Relaxed surfaces of C7Zr8Pb3 (R-3m)

Miller indices refer to the conventional cell with roughly a = 3.4 Å, c = 90.6 Å. A slab's termination, or an adsorbate's site, needn't be the most stable one. Unless it was free, the lattice is the bulk crystal's, which may come from another functional.

A (0001) slab (7 C, 3 Pb and 8 Zr atoms), relaxed in r2SCAN with the first 13 atoms held:
18
Lattice="3.3589 0 0 -1.6795 2.9089 0 0 0 42.1485" pbc="T T F"
Zr 0 0 12.75
C 0 1.939 14.011
Zr 1.679 0.97 15.415
C 0 0 16.729
Zr 0 1.939 18.096
C 1.679 0.97 19.439
Zr 0 0 20.781
C 0 1.939 22.148
Zr 1.679 0.97 23.462
C 0 0 24.867
Zr 0 1.939 26.127
C 1.679 0.97 27.628
Zr 0 0 28.771
Pb 0 0 7.383
Zr 0 1.939 10.101
C 1.679 0.97 11.25
Pb 0 1.939 31.273
Pb 0 1.939 34.311

A (1 0 -1 10) slab (28 C, 12 Pb and 32 Zr atoms), relaxed in r2SCAN with the first 44 atoms held:
72
Lattice="3.3589 0 0 0 31.9278 0 0 0 30.8446" pbc="T T F"
Zr 1.679 29.967 11.781
C 1.679 22.928 11.99
C 0 31.564 12.29
Zr 0 24.561 12.487
Zr 1.679 1.183 12.815
Pb 0 16.43 13.043
C 1.679 26.107 13.012
Zr 1.679 19.208 13.175
C 0 2.816 13.312
Zr 0 27.704 13.52
C 0 20.591 13.752
Zr 1.679 4.311 13.853
Pb 0 13.314 14.037
C 1.679 29.278 14.037
Zr 1.679 22.316 14.22
C 0 6.036 14.321
Zr 0 30.851 14.553
C 0 23.811 14.761
Zr 1.679 7.419 14.898
Pb 0 10.197 15.03
C 1.679 0.52 15.061
Zr 1.679 25.444 15.258
Zr 0 2.067 15.586
Pb 1.679 17.314 15.815
C 0 26.991 15.783
Zr 0 20.091 15.947
C 1.679 3.699 16.083
Zr 1.679 28.588 16.292
C 1.679 21.475 16.524
Zr 0 5.195 16.625
Pb 1.679 14.197 16.808
C 0 30.161 16.808
Zr 0 23.2 16.992
C 1.679 6.919 17.092
Zr 1.679 31.734 17.324
C 1.679 24.695 17.533
Zr 0 8.303 17.669
C 0 1.403 17.833
Pb 1.679 11.08 17.802
Zr 0 26.327 18.03
Zr 1.679 2.95 18.358
C 1.679 27.874 18.555
C 0 4.583 18.855
Zr 0 29.471 19.063
Pb 0 15.034 7.085
Zr 1.679 17.753 7.586
C 0 19.028 8.167
Zr 1.679 20.647 8.858
C 0 22.144 9.251
Pb 1.679 15.524 9.92
Zr 1.679 23.69 9.857
C 0 25.279 10.279
Zr 0 18.339 10.362
Zr 1.679 26.814 10.852
C 1.679 19.766 10.965
C 0 28.429 11.271
Zr 0 21.418 11.506
Zr 1.679 6.097 19.337
C 1.679 31.013 19.576
C 0 7.738 19.874
Zr 0 0.699 19.994
Pb 0 14.856 20.114
Zr 1.679 9.173 20.439
C 1.679 2.242 20.569
Pb 0 11.864 20.808
Zr 0 3.83 20.989
C 1.679 5.39 21.602
Zr 0 6.887 21.988
C 1.679 8.536 22.671
Pb 1.679 15.368 23.009
Zr 0 9.821 23.204
Pb 1.679 12.401 23.745

A (1 0 -1 10) slab (42 C, 18 Pb and 48 Zr atoms), relaxed in r2SCAN with the first 48 atoms held:
108
Lattice="3.3589 0 0 0 31.9278 0 0 0 36.3876" pbc="T T F"
Zr 0 30.851 14.553
C 0 23.811 14.761
Zr 1.679 7.419 14.898
Pb 0 10.197 15.03
C 1.679 0.52 15.061
Zr 1.679 25.444 15.258
Zr 0 2.067 15.586
Pb 1.679 17.314 15.815
C 0 26.991 15.783
Zr 0 20.091 15.947
C 1.679 3.699 16.083
Zr 1.679 28.588 16.292
C 1.679 21.475 16.524
Zr 0 5.195 16.625
Pb 1.679 14.197 16.808
C 0 30.161 16.808
Zr 0 23.2 16.992
C 1.679 6.919 17.092
Zr 1.679 31.734 17.324
C 1.679 24.695 17.533
Zr 0 8.303 17.669
C 0 1.403 17.833
Pb 1.679 11.08 17.802
Zr 0 26.327 18.03
Zr 1.679 2.95 18.358
Pb 0 18.197 18.586
C 1.679 27.874 18.555
Zr 1.679 20.975 18.718
C 0 4.583 18.855
Zr 0 29.471 19.063
C 0 22.358 19.295
Zr 1.679 6.078 19.396
Pb 0 15.08 19.58
C 1.679 31.044 19.58
Zr 1.679 24.083 19.763
C 0 7.803 19.864
Zr 0 0.69 20.096
C 0 25.578 20.304
Zr 1.679 9.186 20.441
C 1.679 2.287 20.604
Pb 0 11.964 20.573
Zr 1.679 27.211 20.801
Zr 0 3.833 21.129
C 0 28.758 21.326
Pb 1.679 19.081 21.358
Zr 0 21.858 21.49
C 1.679 5.466 21.626
Zr 1.679 30.354 21.835
Pb 0 15.171 6.902
Zr 1.679 17.852 7.54
C 0 19.124 8.134
Zr 1.679 20.744 8.84
C 0 22.216 9.264
Pb 1.679 15.582 9.821
Zr 1.679 23.769 9.891
Zr 0 18.415 10.308
C 0 25.334 10.309
C 1.679 19.83 10.935
Zr 1.679 26.868 10.893
C 0 28.467 11.321
Zr 0 21.477 11.512
Zr 1.679 29.998 11.889
C 1.679 23.017 12.006
C 0 31.612 12.34
Zr 0 24.582 12.558
Zr 1.679 1.203 12.915
Pb 0 16.418 12.877
C 1.679 26.167 13.023
Zr 1.679 19.212 13.137
C 0 2.848 13.375
Zr 0 27.72 13.565
C 0 20.603 13.733
Zr 1.679 4.318 13.931
C 1.679 29.311 14.028
Pb 0 13.318 14.089
Zr 1.679 22.298 14.242
C 0 6.054 14.397
C 1.679 23.224 21.992
Zr 0 6.978 22.145
C 0 31.896 22.362
Pb 1.679 16 22.523
Zr 0 24.96 22.456
C 1.679 8.663 22.644
Zr 1.679 1.561 22.826
C 1.679 26.431 23.014
Zr 0 10.059 23.228
C 0 3.115 23.369
Pb 1.679 12.833 23.44
Zr 0 28.076 23.473
Zr 1.679 4.701 23.834
C 1.679 29.597 24.049
C 0 6.264 24.384
Zr 0 31.212 24.5
Zr 1.679 7.81 24.87
C 1.679 0.821 25.071
C 0 9.446 25.43
Zr 0 2.42 25.5
Pb 0 16.539 25.623
Zr 1.679 10.874 26
C 1.679 3.965 26.088
Pb 0 13.57 26.364
Zr 0 5.53 26.502
C 1.679 7.107 27.133
Zr 0 8.581 27.539
C 1.679 10.247 28.222
Pb 1.679 17.054 28.494
Zr 0 11.535 28.759
Pb 1.679 14.109 29.316
